Relaxed structures: P4/mmm NbIr(100) on Pnnm PtO2(100)

4 cells of NbIr(100) on 3 of PtO2(100), with [010] along [01-1]; the film is strained by +0.8% and −3.4% in the plane and +1.2% along its normal. The learned potential PET-MAD placed the film on the substrate, for up to three pairs of terminations. DFT then relaxed up to 6 Å on each side of the interface, with the rest of the substrate held and the rest of the film rigid, and the same atoms of each slab alone.

The interface (20 Ir, 20 Nb, 60 O and 30 Pt atoms), relaxed in r2SCAN+rVV10:
130
Lattice="3.1543 4.5249 0 -6.3087 4.5249 0 0 0 50.4" pbc="T T F"
O 0 1.444 6.983
O -3.154 5.969 6.983
O 0 5.969 6.983
Pt -1.58 2.271 7.829
Pt 1.574 2.271 7.829
Pt -1.58 6.796 7.829
O -3.156 3.373 8.447
O -0.002 3.373 8.447
O -3.156 7.898 8.447
O -4.73 5.624 9.422
O -1.576 5.624 9.422
O 1.578 5.624 9.422
Pt -6.308 4.524 10.063
Pt -3.154 4.524 10.063
Pt 0.001 4.524 10.063
O -4.73 3.444 10.714
O -1.576 3.444 10.714
O 1.578 3.445 10.714
O 0.001 1.188 11.677
O -3.153 5.713 11.677
O 0.001 5.713 11.677
Pt -1.577 2.262 12.322
Pt 1.577 2.262 12.322
Pt -1.577 6.787 12.322
O -3.154 3.347 12.951
O 0 3.347 12.951
O -3.154 7.872 12.951
O -4.731 5.609 13.943
O -1.577 5.609 13.943
O 1.577 5.609 13.943
Pt 0 0 14.572
Pt -3.154 4.525 14.572
Pt 0 4.525 14.572
O -4.731 3.44 15.202
O -1.577 3.44 15.202
O 1.577 3.44 15.202
O 0 1.178 16.194
O -3.154 5.703 16.194
O 0 5.703 16.194
Pt -1.577 2.262 16.823
Pt 1.577 2.262 16.823
Pt -1.577 6.787 16.823
O -3.154 3.347 17.452
O 0 3.347 17.452
O -3.154 7.872 17.452
O -4.731 5.609 18.445
O -1.577 5.609 18.445
O 1.577 5.609 18.445
Pt 0 0 19.074
Pt -3.154 4.525 19.074
Pt 0 4.525 19.074
O -4.731 3.44 19.703
O -1.577 3.44 19.703
O 1.577 3.44 19.703
O 0 1.178 20.695
O -3.154 5.703 20.695
O 0 5.703 20.695
Pt -1.577 2.262 21.325
Pt 1.577 2.262 21.325
Pt -1.577 6.787 21.325
O -3.154 3.347 21.954
O 0 3.347 21.954
O -3.154 7.872 21.954
O -4.731 5.609 22.946
O -1.577 5.609 22.946
O 1.577 5.609 22.946
Pt 0.003 0.003 23.57
Pt -3.157 4.53 23.567
Pt 0.002 4.532 23.567
O -4.724 3.429 24.173
O -1.581 3.43 24.156
O 1.577 3.437 24.155
O -0.007 1.192 25.183
O -3.16 5.697 25.187
O 0.006 5.704 25.202
Pt -1.594 2.327 25.776
Pt 1.574 2.29 25.764
Pt -1.567 6.808 25.797
O -0.012 3.336 26.439
O -3.147 7.856 26.394
O -3.154 3.305 26.514
O -4.754 5.755 27.457
O -1.609 1.298 27.57
O -1.583 5.787 27.557
Pt -0.007 0.132 28.049
Pt -0.031 4.669 28.151
Pt -3.198 4.801 28.262
O 1.583 3.531 28.726
O -4.769 3.634 28.824
O -1.616 3.723 29.126
Nb -1.365 1.733 29.688
Nb -3.988 7.118 30.295
Nb -5.129 4.594 30.509
Nb -0.854 4.833 30.711
Ir 0.13 2.502 31.744
Ir 1.684 4.776 31.844
Ir -1.546 7.036 32.003
Ir -3.102 4.817 32.07
Nb -2.274 2.51 33.154
Nb -5.485 4.81 33.444
Nb -3.861 7.046 33.397
Nb -0.647 4.747 33.489
Ir 0.072 2.514 34.811
Ir -3.061 4.765 34.844
Ir 1.665 4.791 34.832
Ir -1.476 7.042 34.823
Nb -2.28 2.515 36.236
Nb -5.434 4.777 36.236
Nb -0.702 4.777 36.236
Nb -3.857 7.04 36.236
Ir 0.086 2.516 37.681
Ir -3.069 4.779 37.681
Ir 1.663 4.779 37.681
Ir -1.491 7.041 37.681
Nb -2.282 2.512 39.126
Nb -5.437 4.774 39.126
Nb -0.705 4.774 39.126
Nb -3.859 7.037 39.126
Ir 0.086 2.514 40.569
Ir -3.068 4.776 40.569
Ir 1.663 4.776 40.569
Ir -1.491 7.039 40.569
Nb -2.281 2.514 42.103
Nb -5.436 4.777 42.103
Nb -0.704 4.777 42.103
Nb -3.859 7.039 42.103
Ir 0.085 2.516 43.296
Ir -3.069 4.778 43.296
Ir 1.662 4.778 43.296
Ir -1.492 7.041 43.296

The strained slab of P4/mmm NbIr(100) alone (20 Ir and 20 Nb atoms), relaxed in r2SCAN+rVV10:
40
Lattice="3.1543 4.5249 0 -6.3087 4.5249 0 0 0 25.92" pbc="T T F"
Nb -2.178 2.449 6.705
Nb -5.326 4.72 6.707
Nb -0.578 4.695 6.705
Nb -3.727 6.967 6.707
Ir 0.198 2.441 7.968
Ir -2.955 4.703 7.968
Ir 1.776 4.704 7.969
Ir -1.377 6.965 7.969
Nb -2.167 2.439 9.429
Nb -5.322 4.699 9.429
Nb -0.591 4.703 9.429
Nb -3.747 6.963 9.429
Ir 0.197 2.438 10.868
Ir -2.957 4.7 10.868
Ir 1.774 4.7 10.868
Ir -1.38 6.963 10.868
Nb -2.169 2.438 12.266
Nb -5.323 4.701 12.266
Nb -0.591 4.701 12.266
Nb -3.746 6.963 12.266
Ir 0.197 2.44 13.71
Ir -2.958 4.702 13.71
Ir 1.774 4.702 13.71
Ir -1.38 6.965 13.71
Nb -2.171 2.435 15.155
Nb -5.326 4.698 15.155
Nb -0.594 4.698 15.155
Nb -3.748 6.96 15.155
Ir 0.197 2.437 16.599
Ir -2.957 4.7 16.599
Ir 1.774 4.7 16.599
Ir -1.38 6.962 16.599
Nb -2.17 2.438 18.133
Nb -5.325 4.7 18.133
Nb -0.593 4.7 18.133
Nb -3.748 6.963 18.133
Ir 0.196 2.439 19.326
Ir -2.958 4.702 19.326
Ir 1.773 4.702 19.326
Ir -1.381 6.964 19.326
